Relaxed structures from a DFT study of the etch step (*N)3Si(NH2) + HF(g) → (*N)3SiF + NH3(g) (HF replacing NH2, with a neighbouring group of the surface as the proton's relay) on amorphous Si3N4 with 4.3 NH2 and 4.3 NH per nm²

They can include metastable forms, forms that only their symmetry keeps from distorting, and reference structures, such as a clean host or a free molecule. Many lattices were held, and may come from another functional. Learned potentials proposed many of the starting structures, and made any amorphous part.

A slab (1 F, 29 H, 46 N and 31 Si atoms), relaxed in r2SCAN+rVV10 with the first 39 atoms held:
107
Lattice="10.7284 0 0 0.5929 10.8538 0 0 0 25" pbc="T T F"
H 2.188 4.547 6
H 5.754 2.33 6.18
H 10.494 4.261 6.169
H 3.997 7.335 6.398
H 6.981 8.052 6.418
H 3.483 2.948 6.589
H 6.258 10.457 6.727
H 5.228 4.859 6.786
Si 1.007 4.577 6.898
H 1.956 8.568 7.009
H 10.335 1.802 7.179
N 3.734 6.919 7.282
Si 5.192 1.868 7.478
N 3.711 2.662 7.536
N 8.811 6.255 7.483
H 2.967 10.382 7.474
N 5.474 0.144 7.553
H 8.732 0.884 7.606
H 11.187 8.916 7.608
N 0.959 6.191 7.706
Si 7.428 7.49 7.714
N 8.138 0.096 7.828
Si 4.791 5.75 7.882
Si 2.231 7.385 7.867
N 10.335 8.554 8.019
N 1.193 3.546 8.275
Si 10.277 6.88 8.401
N 3.258 10.443 8.433
Si 10.619 2.415 8.501
N 6.178 6.616 8.522
Si 6.697 0.455 8.707
N 6.376 2.136 8.839
Si 2.889 3.427 8.774
Si 9.291 9.658 8.783
Si 8.696 4.95 8.914
N 7.897 8.588 8.904
N 9.094 3.269 8.985
N 3.942 4.813 9.137
N 2.371 7.853 9.543
Si 2.253 0.791 9.611
N 0.533 1.138 9.56
Si 3.482 9.26 9.636
Si 7.496 3.037 9.837
N 9.798 5.959 9.79
N 7.269 4.747 9.884
N 3.072 2.257 9.988
N 4.979 8.623 9.999
Si 6.632 8.918 10.027
Si 6.419 6.206 10.223
N 7.091 10.531 10.346
N 9.633 10.527 10.315
Si 3.907 5.104 10.817
N 3.406 10.561 10.806
Si 10.525 0.251 10.893
Si 1.968 7.08 11.101
N 7.017 7.61 11.123
N 2.286 5.354 11.264
N 5.01 6.28 11.255
Si 10.036 5.744 11.45
N 7.783 2.496 11.473
Si 8.412 10.327 11.514
Si 3.625 2.443 11.612
N 4.613 3.791 11.605
Si 4.726 7.951 11.637
N 0.967 9.662 11.589
N 11.11 7.056 11.749
N 10.52 4.118 11.866
N 3.045 8.011 12.132
N 4.709 1.258 12.223
N 10.474 1.343 12.267
Si 9.435 2.76 12.273
Si 4.33 10.7 12.275
Si 1.472 4.284 12.42
Si 10.637 8.569 12.423
N 8.972 8.871 12.371
Si 6.413 1.768 12.512
H 4.883 4.082 12.536
N 8.682 5.997 12.488
N 2.209 2.702 12.572
Si 7.929 7.52 12.567
N 5.195 9.273 12.679
N 7.22 0.304 12.882
Si 2.128 9.351 12.851
H 6.138 9.477 12.984
Si 1.258 1.411 13.235
N 2.898 10.829 13.319
H 8.846 5.575 13.396
H 6.477 3.858 13.625
H 7.745 0.214 13.754
N 6.272 2.888 13.827
N 1.639 5.032 13.949
N 0.888 8.667 13.882
N 9.054 2.901 13.994
H 1.463 6.025 14.06
N 7.187 7.589 14.105
H 8.166 3.303 14.271
H 6.341 7.077 14.312
H 5.452 2.82 14.415
H 9.834 3.306 14.508
H 8.962 1.625 14.625
H 7.185 8.466 14.607
H 0.58 9.186 14.696
N 0.835 1.895 14.834
H 1.401 4.508 14.779
F 8.933 0.702 15.133
H 0.114 1.336 15.285
H 1.647 1.927 15.442

A slab (1 F, 29 H, 46 N and 31 Si atoms), relaxed in r2SCAN+rVV10 with the first 39 atoms held:
107
Lattice="10.7284 0 0 0.5929 10.8538 0 0 0 25" pbc="T T F"
H 2.188 4.547 6
H 5.754 2.33 6.18
H 10.494 4.261 6.169
H 3.997 7.335 6.398
H 6.981 8.052 6.418
H 3.483 2.948 6.589
H 6.258 10.457 6.727
H 5.228 4.859 6.786
Si 1.007 4.577 6.898
H 1.956 8.568 7.009
H 10.335 1.802 7.179
N 3.734 6.919 7.282
Si 5.192 1.868 7.478
N 3.711 2.662 7.536
N 8.811 6.255 7.483
H 2.967 10.382 7.474
N 5.474 0.144 7.553
H 8.732 0.884 7.606
H 11.187 8.916 7.608
N 0.959 6.191 7.706
Si 7.428 7.49 7.714
N 8.138 0.096 7.828
Si 4.791 5.75 7.882
Si 2.231 7.385 7.867
N 10.335 8.554 8.019
N 1.193 3.546 8.275
Si 10.277 6.88 8.401
N 3.258 10.443 8.433
Si 10.619 2.415 8.501
N 6.178 6.616 8.522
Si 6.697 0.455 8.707
N 6.376 2.136 8.839
Si 2.889 3.427 8.774
Si 9.291 9.658 8.783
Si 8.696 4.95 8.914
N 7.897 8.588 8.904
N 9.094 3.269 8.985
N 3.942 4.813 9.137
N 2.371 7.853 9.543
N 0.535 1.124 9.53
Si 2.253 0.797 9.611
Si 3.476 9.269 9.646
Si 7.484 3.045 9.817
N 9.788 5.959 9.79
N 7.268 4.752 9.886
N 3.082 2.258 9.988
N 4.979 8.638 10.007
Si 6.634 8.922 10.025
Si 6.41 6.211 10.221
N 9.654 10.507 10.31
N 7.104 10.536 10.351
Si 3.892 5.101 10.82
N 3.381 10.57 10.823
Si 10.541 0.263 10.895
Si 1.962 7.083 11.098
N 7.02 7.612 11.118
N 4.999 6.282 11.244
N 2.267 5.351 11.261
N 7.755 2.499 11.45
Si 10.021 5.776 11.453
Si 8.439 10.333 11.508
Si 3.552 2.443 11.649
Si 4.72 7.955 11.639
N 4.568 3.792 11.659
N 11.091 7.087 11.707
N 0.945 9.695 11.671
N 10.468 4.154 11.899
N 3.043 8.015 12.134
N 10.461 1.408 12.175
Si 9.44 2.754 12.154
N 4.679 1.268 12.257
Si 4.282 10.708 12.314
Si 1.451 4.256 12.42
N 8.944 8.885 12.408
Si 6.38 1.78 12.487
N 8.688 6.026 12.533
Si 10.626 8.565 12.453
N 2.128 2.663 12.563
H 4.731 4.125 12.603
Si 7.894 7.528 12.585
N 5.204 9.284 12.689
H 6.173 9.574 12.773
N 7.271 0.364 12.867
Si 2.113 9.328 12.907
H 8.941 5.658 13.445
N 2.899 10.801 13.389
Si 1.129 1.328 13.465
H 6.444 3.873 13.527
N 6.353 2.909 13.833
H 8.048 10.835 13.783
N 1.601 5.124 13.901
H 1.54 6.14 13.884
N 0.898 8.528 13.906
N 9.082 2.752 13.998
N 7.083 7.502 14.095
H 9.262 1.774 14.267
H 8.099 2.971 14.262
H 6.391 8.198 14.337
F 10.709 0.37 14.381
H 5.544 2.836 14.441
H 6.759 6.598 14.41
H 9.799 3.278 14.505
H 1.155 4.763 14.731
H 0.61 9.13 14.671
N 1.134 2.363 14.887
H 1.962 2.933 14.993
H 0.907 1.89 15.753

A slab (1 F, 29 H, 46 N and 31 Si atoms), relaxed in r2SCAN+rVV10 with the first 39 atoms held:
107
Lattice="10.7284 0 0 0.5929 10.8538 0 0 0 25" pbc="T T F"
H 2.188 4.547 6
H 5.754 2.33 6.18
H 10.494 4.261 6.169
H 3.997 7.335 6.398
H 6.981 8.052 6.418
H 3.483 2.948 6.589
H 6.258 10.457 6.727
H 5.228 4.859 6.786
Si 1.007 4.577 6.898
H 1.956 8.568 7.009
H 10.335 1.802 7.179
N 3.734 6.919 7.282
Si 5.192 1.868 7.478
N 3.711 2.662 7.536
N 8.811 6.255 7.483
H 2.967 10.382 7.474
N 5.474 0.144 7.553
H 8.732 0.884 7.606
H 11.187 8.916 7.608
N 0.959 6.191 7.706
Si 7.428 7.49 7.714
N 8.138 0.096 7.828
Si 4.791 5.75 7.882
Si 2.231 7.385 7.867
N 10.335 8.554 8.019
N 1.193 3.546 8.275
Si 10.277 6.88 8.401
N 3.258 10.443 8.433
Si 10.619 2.415 8.501
N 6.178 6.616 8.522
Si 6.697 0.455 8.707
N 6.376 2.136 8.839
Si 2.889 3.427 8.774
Si 9.291 9.658 8.783
Si 8.696 4.95 8.914
N 7.897 8.588 8.904
N 9.094 3.269 8.985
N 3.942 4.813 9.137
N 2.371 7.853 9.543
Si 2.252 0.796 9.618
N 0.532 1.134 9.551
Si 3.48 9.267 9.644
Si 7.481 3.046 9.822
N 9.781 5.966 9.784
N 7.271 4.753 9.889
N 3.079 2.26 9.992
N 4.982 8.626 10.005
Si 6.635 8.918 10.029
Si 6.415 6.21 10.22
N 9.653 10.502 10.309
N 7.102 10.532 10.351
Si 3.908 5.09 10.826
N 3.39 10.564 10.821
Si 10.526 0.273 10.908
Si 1.977 7.074 11.092
N 7.036 7.603 11.119
N 2.286 5.345 11.267
N 5.012 6.277 11.255
Si 10.04 5.777 11.435
N 7.749 2.513 11.46
Si 8.437 10.317 11.505
Si 4.719 7.953 11.639
Si 3.553 2.436 11.656
N 4.579 3.777 11.658
N 11.106 7.087 11.685
N 0.956 9.712 11.679
N 10.493 4.149 11.836
Si 9.43 2.785 12.137
N 3.045 8.008 12.13
N 4.681 1.259 12.249
N 10.407 1.408 12.208
Si 4.293 10.7 12.311
Si 1.453 4.245 12.402
Si 10.65 8.562 12.44
N 8.976 8.883 12.405
Si 6.38 1.757 12.495
N 8.727 6.032 12.547
N 2.119 2.647 12.57
H 4.826 4.092 12.589
Si 7.926 7.537 12.574
N 5.197 9.272 12.684
N 7.225 0.307 12.86
Si 2.126 9.324 12.911
H 6.159 9.53 12.873
N 2.909 10.802 13.388
Si 1.099 1.296 13.459
H 9.105 5.863 13.478
H 7.706 0.163 13.738
H 6.548 3.759 13.757
N 6.341 2.779 13.905
N 1.553 5.117 13.89
H 1.541 6.135 13.858
N 0.915 8.498 13.896
N 9.114 3.082 13.955
H 8.832 4.049 14.106
N 7.158 7.55 14.109
H 6.381 6.917 14.25
F 0.019 0.291 14.363
H 8.362 2.509 14.355
H 10.04 2.914 14.444
H 5.495 2.699 14.457
H 6.911 8.438 14.523
H 1.05 4.8 14.705
H 0.62 9.096 14.659
N 1.004 2.359 14.872
H 1.791 2.983 14.991
H 0.813 1.857 15.731

A slab (1 F, 29 H, 46 N and 31 Si atoms), relaxed in r2SCAN+rVV10 with the first 39 atoms held:
107
Lattice="10.7284 0 0 0.5929 10.8538 0 0 0 25" pbc="T T F"
H 2.188 4.547 6
H 5.754 2.33 6.18
H 10.494 4.261 6.169
H 3.997 7.335 6.398
H 6.981 8.052 6.418
H 3.483 2.948 6.589
H 6.258 10.457 6.727
H 5.228 4.859 6.786
Si 1.007 4.577 6.898
H 1.956 8.568 7.009
H 10.335 1.802 7.179
N 3.734 6.919 7.282
Si 5.192 1.868 7.478
N 3.711 2.662 7.536
N 8.811 6.255 7.483
H 2.967 10.382 7.474
N 5.474 0.144 7.553
H 8.732 0.884 7.606
H 11.187 8.916 7.608
N 0.959 6.191 7.706
Si 7.428 7.49 7.714
N 8.138 0.096 7.828
Si 4.791 5.75 7.882
Si 2.231 7.385 7.867
N 10.335 8.554 8.019
N 1.193 3.546 8.275
Si 10.277 6.88 8.401
N 3.258 10.443 8.433
Si 10.619 2.415 8.501
N 6.178 6.616 8.522
Si 6.697 0.455 8.707
N 6.376 2.136 8.839
Si 2.889 3.427 8.774
Si 9.291 9.658 8.783
Si 8.696 4.95 8.914
N 7.897 8.588 8.904
N 9.094 3.269 8.985
N 3.942 4.813 9.137
N 2.371 7.853 9.543
N 0.533 1.131 9.547
Si 2.251 0.794 9.615
Si 3.48 9.266 9.642
Si 7.487 3.038 9.839
N 9.785 5.97 9.783
N 7.272 4.75 9.888
N 3.075 2.258 9.989
N 4.98 8.628 10.002
Si 6.633 8.923 10.023
Si 6.421 6.208 10.221
N 7.102 10.532 10.349
N 9.652 10.501 10.31
Si 3.919 5.087 10.826
N 3.391 10.563 10.821
Si 10.523 0.276 10.9
Si 1.979 7.074 11.097
N 7.018 7.617 11.123
N 2.3 5.343 11.286
N 5.015 6.274 11.254
Si 10.034 5.773 11.434
N 7.748 2.498 11.473
Si 8.434 10.317 11.503
Si 3.576 2.43 11.641
N 4.588 3.77 11.63
Si 4.736 7.951 11.636
N 11.111 7.081 11.7
N 0.961 9.712 11.668
N 10.488 4.149 11.835
N 3.054 8.005 12.136
N 4.693 1.258 12.246
N 10.424 1.404 12.21
Si 9.419 2.791 12.259
Si 4.311 10.703 12.298
Si 1.429 4.237 12.368
Si 10.652 8.562 12.44
N 8.978 8.876 12.399
Si 6.4 1.762 12.519
H 4.988 4.039 12.52
N 8.698 6.023 12.501
N 2.124 2.642 12.556
Si 7.925 7.533 12.57
N 5.202 9.274 12.686
N 7.231 0.297 12.863
Si 2.134 9.329 12.896
H 6.164 9.535 12.87
Si 1.12 1.293 13.376
H 8.938 5.689 13.427
N 2.918 10.814 13.378
H 7.665 0.116 13.757
N 6.24 2.759 13.912
N 1.472 5.02 13.939
H 1.833 5.971 13.92
N 0.916 8.543 13.901
N 9.194 3.032 13.988
H 6.743 3.626 14.009
N 7.163 7.531 14.108
H 8.783 3.917 14.259
H 6.409 6.87 14.252
F 0.093 0.407 14.434
H 8.648 2.307 14.445
H 5.345 2.781 14.378
H 0.579 5.08 14.416
H 6.888 8.41 14.523
H 0.615 9.164 14.645
H 1.786 3.209 14.908
N 1.194 2.373 14.969
H 0.215 2.69 15.058
H 1.416 1.781 15.764

A slab (1 F, 29 H, 46 N and 31 Si atoms), relaxed in r2SCAN+rVV10 with the first 39 atoms held:
107
Lattice="10.7284 0 0 0.5929 10.8538 0 0 0 25" pbc="T T F"
H 2.188 4.547 6
H 5.754 2.33 6.18
H 10.494 4.261 6.169
H 3.997 7.335 6.398
H 6.981 8.052 6.418
H 3.483 2.948 6.589
H 6.258 10.457 6.727
H 5.228 4.859 6.786
Si 1.007 4.577 6.898
H 1.956 8.568 7.009
H 10.335 1.802 7.179
N 3.734 6.919 7.282
Si 5.192 1.868 7.478
N 3.711 2.662 7.536
N 8.811 6.255 7.483
H 2.967 10.382 7.474
N 5.474 0.144 7.553
H 8.732 0.884 7.606
H 11.187 8.916 7.608
N 0.959 6.191 7.706
Si 7.428 7.49 7.714
N 8.138 0.096 7.828
Si 4.791 5.75 7.882
Si 2.231 7.385 7.867
N 10.335 8.554 8.019
N 1.193 3.546 8.275
Si 10.277 6.88 8.401
N 3.258 10.443 8.433
Si 10.619 2.415 8.501
N 6.178 6.616 8.522
Si 6.697 0.455 8.707
N 6.376 2.136 8.839
Si 2.889 3.427 8.774
Si 9.291 9.658 8.783
Si 8.696 4.95 8.914
N 7.897 8.588 8.904
N 9.094 3.269 8.985
N 3.942 4.813 9.137
N 2.371 7.853 9.543
N 0.534 1.13 9.542
Si 2.252 0.796 9.612
Si 3.47 9.267 9.644
Si 7.489 3.035 9.843
N 9.786 5.977 9.784
N 7.279 4.754 9.906
N 3.075 2.258 9.992
N 4.973 8.643 9.991
Si 6.623 8.935 10.01
Si 6.405 6.207 10.218
N 7.104 10.537 10.344
N 9.656 10.504 10.305
Si 3.915 5.074 10.826
N 3.384 10.568 10.823
Si 10.533 0.267 10.894
Si 1.993 7.065 11.1
N 6.944 7.645 11.15
N 4.996 6.27 11.227
N 2.29 5.328 11.27
Si 10.034 5.78 11.442
N 7.758 2.476 11.471
Si 8.439 10.301 11.491
Si 3.589 2.429 11.641
N 4.589 3.769 11.638
Si 4.773 7.946 11.627
N 0.401 7.065 11.721
N 0.961 9.694 11.653
N 10.478 4.142 11.803
N 3.073 8.001 12.133
N 10.446 1.392 12.207
N 4.69 1.252 12.264
Si 9.424 2.774 12.252
Si 1.409 4.214 12.333
N 8.971 8.836 12.349
Si 4.304 10.697 12.3
Si 10.645 8.552 12.43
Si 6.411 1.742 12.53
H 5.058 3.999 12.51
N 2.127 2.644 12.553
N 8.764 6.073 12.557
Si 7.887 7.518 12.578
N 5.213 9.281 12.693
H 6.177 9.581 12.823
N 7.248 0.276 12.858
Si 2.134 9.309 12.882
H 8.354 5.273 13.022
Si 1.142 1.291 13.388
N 2.907 10.792 13.382
H 7.623 0.036 13.764
N 6.241 2.821 13.849
N 9.108 3.15 13.933
N 0.896 8.569 13.903
N 1.362 4.902 13.963
H 0.819 5.765 14.02
N 6.953 7.432 14.004
H 7.078 3.274 14.2
H 6.188 8.054 14.22
H 9.781 3.802 14.321
H 2.294 5.179 14.267
F 0.074 0.556 14.494
H 9.024 2.348 14.548
H 5.571 2.593 14.568
H 0.602 9.22 14.625
H 7.393 7.059 14.831
H 1.393 3.283 14.906
N 1.634 2.271 15.012
H 2.648 2.216 15.063
H 1.226 1.864 15.848

A slab (1 F, 29 H, 46 N and 31 Si atoms), relaxed in r2SCAN+rVV10 with the first 39 atoms held:
107
Lattice="10.7284 0 0 0.5929 10.8538 0 0 0 25" pbc="T T F"
H 2.188 4.547 6
H 5.754 2.33 6.18
H 10.494 4.261 6.169
H 3.997 7.335 6.398
H 6.981 8.052 6.418
H 3.483 2.948 6.589
H 6.258 10.457 6.727
H 5.228 4.859 6.786
Si 1.007 4.577 6.898
H 1.956 8.568 7.009
H 10.335 1.802 7.179
N 3.734 6.919 7.282
Si 5.192 1.868 7.478
N 3.711 2.662 7.536
N 8.811 6.255 7.483
H 2.967 10.382 7.474
N 5.474 0.144 7.553
H 8.732 0.884 7.606
H 11.187 8.916 7.608
N 0.959 6.191 7.706
Si 7.428 7.49 7.714
N 8.138 0.096 7.828
Si 4.791 5.75 7.882
Si 2.231 7.385 7.867
N 10.335 8.554 8.019
N 1.193 3.546 8.275
Si 10.277 6.88 8.401
N 3.258 10.443 8.433
Si 10.619 2.415 8.501
N 6.178 6.616 8.522
Si 6.697 0.455 8.707
N 6.376 2.136 8.839
Si 2.889 3.427 8.774
Si 9.291 9.658 8.783
Si 8.696 4.95 8.914
N 7.897 8.588 8.904
N 9.094 3.269 8.985
N 3.942 4.813 9.137
N 2.371 7.853 9.543
Si 2.258 0.797 9.612
N 0.537 1.137 9.558
Si 3.473 9.262 9.639
Si 7.495 3.032 9.845
N 9.787 5.981 9.785
N 7.277 4.749 9.902
N 3.072 2.264 10.001
N 4.975 8.642 9.989
Si 6.623 8.93 10.008
Si 6.405 6.203 10.218
N 7.101 10.533 10.342
N 9.648 10.517 10.3
Si 3.92 5.08 10.827
N 3.403 10.567 10.812
Si 10.529 0.25 10.886
Si 2.003 7.068 11.115
N 6.938 7.641 11.147
N 4.995 6.277 11.225
N 2.307 5.337 11.29
Si 10.047 5.749 11.438
N 7.787 2.459 11.467
Si 8.434 10.287 11.486
Si 3.648 2.445 11.625
N 4.641 3.779 11.612
Si 4.783 7.949 11.63
N 0.962 9.664 11.603
N 10.521 4.106 11.758
N 0.413 7.034 11.758
N 3.08 8.021 12.139
N 4.724 1.254 12.246
N 10.47 1.343 12.257
Si 9.445 2.78 12.263
N 8.97 8.811 12.305
Si 4.332 10.705 12.28
Si 1.429 4.26 12.398
Si 10.642 8.546 12.408
Si 6.447 1.738 12.533
H 5.088 4.015 12.495
N 8.756 6.037 12.523
N 2.212 2.698 12.593
Si 7.895 7.488 12.563
N 5.223 9.289 12.694
Si 2.133 9.351 12.846
H 6.188 9.578 12.844
N 7.271 0.265 12.86
H 8.466 5.264 13.114
Si 1.255 1.384 13.193
N 2.9 10.836 13.323
H 7.627 0.003 13.768
N 6.27 2.816 13.842
N 9.111 3.233 13.908
N 0.846 8.793 13.866
N 1.294 4.868 13.996
N 6.976 7.419 13.997
H 1.089 5.853 14.095
H 7.074 3.348 14.156
H 6.217 8.041 14.229
H 9.923 3.724 14.288
H 8.901 2.466 14.538
H 5.614 2.592 14.575
H 0.935 8.153 14.642
F 0.804 1.728 14.689
H 1.974 4.557 14.69
H 3.455 2.887 14.801
H 7.391 6.995 14.813
N 3.263 3.267 15.724
H 2.729 2.557 16.215
H 4.141 3.391 16.213

A slab (1 F, 29 H, 46 N and 31 Si atoms), relaxed in r2SCAN+rVV10 with the first 39 atoms held:
107
Lattice="10.7284 0 0 0.5929 10.8538 0 0 0 25" pbc="T T F"
H 2.188 4.547 6
H 5.754 2.33 6.18
H 10.494 4.261 6.169
H 3.997 7.335 6.398
H 6.981 8.052 6.418
H 3.483 2.948 6.589
H 6.258 10.457 6.727
H 5.228 4.859 6.786
Si 1.007 4.577 6.898
H 1.956 8.568 7.009
H 10.335 1.802 7.179
N 3.734 6.919 7.282
Si 5.192 1.868 7.478
N 3.711 2.662 7.536
N 8.811 6.255 7.483
H 2.967 10.382 7.474
N 5.474 0.144 7.553
H 8.732 0.884 7.606
H 11.187 8.916 7.608
N 0.959 6.191 7.706
Si 7.428 7.49 7.714
N 8.138 0.096 7.828
Si 4.791 5.75 7.882
Si 2.231 7.385 7.867
N 10.335 8.554 8.019
N 1.193 3.546 8.275
Si 10.277 6.88 8.401
N 3.258 10.443 8.433
Si 10.619 2.415 8.501
N 6.178 6.616 8.522
Si 6.697 0.455 8.707
N 6.376 2.136 8.839
Si 2.889 3.427 8.774
Si 9.291 9.658 8.783
Si 8.696 4.95 8.914
N 7.897 8.588 8.904
N 9.094 3.269 8.985
N 3.942 4.813 9.137
N 2.371 7.853 9.543
Si 2.259 0.793 9.618
N 0.537 1.139 9.566
Si 3.486 9.262 9.629
Si 7.494 3.031 9.841
N 9.806 5.959 9.789
N 7.274 4.743 9.891
N 3.08 2.26 9.994
N 4.978 8.628 9.999
Si 6.637 8.916 10.04
Si 6.422 6.202 10.216
N 7.098 10.53 10.341
N 9.639 10.517 10.319
Si 3.923 5.099 10.818
N 3.418 10.557 10.81
Si 10.517 0.268 10.901
Si 1.959 7.078 11.099
N 7.038 7.588 11.096
N 5.007 6.29 11.239
N 2.294 5.351 11.259
N 7.784 2.468 11.462
Si 10.032 5.753 11.453
Si 8.414 10.334 11.515
Si 3.663 2.449 11.613
N 4.638 3.8 11.611
Si 4.693 7.946 11.617
N 0.955 9.683 11.615
N 10.527 4.12 11.846
N 11.109 7.057 11.767
N 3.025 7.997 12.144
N 4.736 1.266 12.231
N 10.477 1.362 12.271
Si 9.417 2.772 12.287
Si 1.464 4.247 12.341
Si 4.373 10.706 12.263
Si 10.626 8.579 12.431
N 8.947 8.858 12.385
H 4.938 4.105 12.535
N 8.732 6.028 12.524
Si 6.439 1.781 12.559
N 2.226 2.7 12.566
Si 7.901 7.502 12.553
N 5.255 9.278 12.588
Si 2.136 9.372 12.842
N 7.375 0.391 12.892
Si 1.267 1.406 13.221
H 8.573 5.306 13.222
N 2.934 10.839 13.315
H 5.754 9.116 13.459
H 7.88 10.698 13.738
N 6.206 2.791 13.918
N 8.986 3.228 13.904
N 1.664 4.994 13.937
N 0.853 8.819 13.88
H 1.263 5.928 13.99
N 6.975 7.594 14.016
H 6.787 3.601 14.075
H 3.162 5.105 14.191
H 6.26 6.885 14.159
H 5.27 2.944 14.262
F 4.165 5.127 14.336
H 8.401 2.571 14.411
H 9.828 3.367 14.456
H 1.28 4.421 14.686
H 0.949 8.181 14.657
N 0.793 1.882 14.819
H 7.527 7.667 14.862
H 10.741 1.344 15.183
H 1.556 1.8 15.483

A slab (1 F, 29 H, 46 N and 31 Si atoms), relaxed in r2SCAN+rVV10 with the first 39 atoms held:
107
Lattice="10.7284 0 0 0.5929 10.8538 0 0 0 25" pbc="T T F"
H 2.188 4.547 6
H 5.754 2.33 6.18
H 10.494 4.261 6.169
H 3.997 7.335 6.398
H 6.981 8.052 6.418
H 3.483 2.948 6.589
H 6.258 10.457 6.727
H 5.228 4.859 6.786
Si 1.007 4.577 6.898
H 1.956 8.568 7.009
H 10.335 1.802 7.179
N 3.734 6.919 7.282
Si 5.192 1.868 7.478
N 3.711 2.662 7.536
N 8.811 6.255 7.483
H 2.967 10.382 7.474
N 5.474 0.144 7.553
H 8.732 0.884 7.606
H 11.187 8.916 7.608
N 0.959 6.191 7.706
Si 7.428 7.49 7.714
N 8.138 0.096 7.828
Si 4.791 5.75 7.882
Si 2.231 7.385 7.867
N 10.335 8.554 8.019
N 1.193 3.546 8.275
Si 10.277 6.88 8.401
N 3.258 10.443 8.433
Si 10.619 2.415 8.501
N 6.178 6.616 8.522
Si 6.697 0.455 8.707
N 6.376 2.136 8.839
Si 2.889 3.427 8.774
Si 9.291 9.658 8.783
Si 8.696 4.95 8.914
N 7.897 8.588 8.904
N 9.094 3.269 8.985
N 3.942 4.813 9.137
N 2.371 7.853 9.543
Si 2.261 0.792 9.62
N 0.54 1.141 9.56
Si 3.49 9.259 9.626
Si 7.494 3.033 9.841
N 9.802 5.955 9.786
N 7.271 4.743 9.884
N 3.08 2.256 9.993
N 4.979 8.619 9.999
Si 6.637 8.917 10.04
Si 6.426 6.202 10.219
N 7.097 10.533 10.346
N 9.641 10.523 10.309
Si 3.931 5.087 10.824
N 3.424 10.551 10.812
Si 10.513 0.284 10.89
Si 1.972 7.056 11.088
N 7.03 7.595 11.109
N 2.308 5.341 11.28
N 5.014 6.28 11.252
Si 10.036 5.738 11.449
N 7.783 2.478 11.464
Si 8.419 10.328 11.508
Si 3.655 2.444 11.617
N 4.641 3.783 11.595
Si 4.707 7.94 11.622
N 0.963 9.698 11.601
N 0.385 7.056 11.715
N 10.531 4.115 11.848
N 3.026 7.981 12.147
N 4.74 1.264 12.238
N 10.47 1.357 12.268
Si 9.426 2.778 12.286
Si 10.638 8.563 12.349
N 8.977 8.857 12.341
Si 4.377 10.703 12.271
Si 1.464 4.265 12.399
Si 6.45 1.761 12.546
H 5.109 3.994 12.474
N 8.709 6.011 12.493
Si 7.933 7.512 12.547
N 2.222 2.693 12.566
N 5.236 9.268 12.605
Si 2.149 9.371 12.809
N 7.326 0.334 12.885
Si 1.263 1.41 13.228
H 8.651 5.368 13.277
N 2.927 10.829 13.315
H 5.845 9.143 13.408
H 7.687 0.044 13.785
N 6.205 2.867 13.828
N 9.011 3.181 13.928
N 1.49 5.063 13.935
N 0.84 8.776 13.863
H 2.234 5.741 14.053
N 7.107 7.687 14.053
H 6.978 3.412 14.187
H 8.64 2.39 14.449
H 9.861 3.445 14.422
H 6.594 6.901 14.43
H 0.983 7.957 14.447
H 5.475 2.682 14.499
H 10.744 9.787 14.642
H 1.441 4.457 14.746
N 0.785 1.854 14.825
H 7.647 8.13 14.786
F 10.115 10.431 15.116
H 10.76 1.269 15.182
H 1.556 1.798 15.482

A slab (1 F, 29 H, 46 N and 31 Si atoms), relaxed in r2SCAN+rVV10 with the first 39 atoms held:
107
Lattice="10.7284 0 0 0.5929 10.8538 0 0 0 25" pbc="T T F"
H 2.188 4.547 6
H 5.754 2.33 6.18
H 10.494 4.261 6.169
H 3.997 7.335 6.398
H 6.981 8.052 6.418
H 3.483 2.948 6.589
H 6.258 10.457 6.727
H 5.228 4.859 6.786
Si 1.007 4.577 6.898
H 1.956 8.568 7.009
H 10.335 1.802 7.179
N 3.734 6.919 7.282
Si 5.192 1.868 7.478
N 3.711 2.662 7.536
N 8.811 6.255 7.483
H 2.967 10.382 7.474
N 5.474 0.144 7.553
H 8.732 0.884 7.606
H 11.187 8.916 7.608
N 0.959 6.191 7.706
Si 7.428 7.49 7.714
N 8.138 0.096 7.828
Si 4.791 5.75 7.882
Si 2.231 7.385 7.867
N 10.335 8.554 8.019
N 1.193 3.546 8.275
Si 10.277 6.88 8.401
N 3.258 10.443 8.433
Si 10.619 2.415 8.501
N 6.178 6.616 8.522
Si 6.697 0.455 8.707
N 6.376 2.136 8.839
Si 2.889 3.427 8.774
Si 9.291 9.658 8.783
Si 8.696 4.95 8.914
N 7.897 8.588 8.904
N 9.094 3.269 8.985
N 3.942 4.813 9.137
N 2.371 7.853 9.543
Si 2.264 0.792 9.622
N 0.545 1.148 9.565
Si 3.495 9.257 9.625
Si 7.49 3.034 9.845
N 9.792 5.962 9.783
N 7.272 4.745 9.884
N 3.08 2.262 9.998
N 4.984 8.614 10.001
Si 6.642 8.913 10.044
Si 6.427 6.201 10.218
N 7.097 10.529 10.346
N 9.641 10.538 10.303
Si 3.94 5.081 10.829
N 3.429 10.548 10.809
Si 10.511 0.296 10.892
Si 1.985 7.051 11.089
N 7.043 7.585 11.11
N 2.322 5.336 11.297
N 5.017 6.279 11.252
Si 10.047 5.738 11.434
N 7.768 2.496 11.475
Si 8.42 10.332 11.503
Si 3.659 2.444 11.621
N 4.654 3.781 11.614
Si 4.711 7.938 11.626
N 0.972 9.71 11.594
N 0.394 7.057 11.695
N 10.53 4.11 11.817
N 3.032 7.985 12.142
N 4.743 1.258 12.214
N 10.46 1.365 12.279
Si 9.408 2.777 12.293
Si 10.651 8.566 12.327
N 8.996 8.865 12.314
Si 4.381 10.702 12.266
Si 1.449 4.26 12.394
H 5.103 4.018 12.495
N 8.725 6.014 12.507
Si 7.954 7.529 12.543
Si 6.453 1.746 12.571
N 2.225 2.695 12.579
N 5.235 9.265 12.61
Si 2.155 9.372 12.802
N 7.301 0.3 12.89
Si 1.261 1.408 13.231
N 2.929 10.832 13.312
H 8.976 5.655 13.422
H 5.888 9.175 13.38
H 7.843 0.176 13.74
N 0.852 8.755 13.846
N 6.138 2.76 13.932
N 8.94 3.035 13.936
N 1.408 5.067 13.931
H 8.445 3.905 14.087
N 7.178 7.716 14.063
H 2.255 5.576 14.157
H 5.283 2.505 14.411
H 1.008 7.917 14.4
H 6.671 6.962 14.503
H 6.91 2.838 14.579
H 9.728 2.962 14.576
H 10.763 9.736 14.644
H 1.17 4.461 14.709
H 7.627 8.314 14.743
N 0.738 1.822 14.823
F 10.137 10.38 15.125
H 10.759 1.17 15.169
H 1.494 1.849 15.498
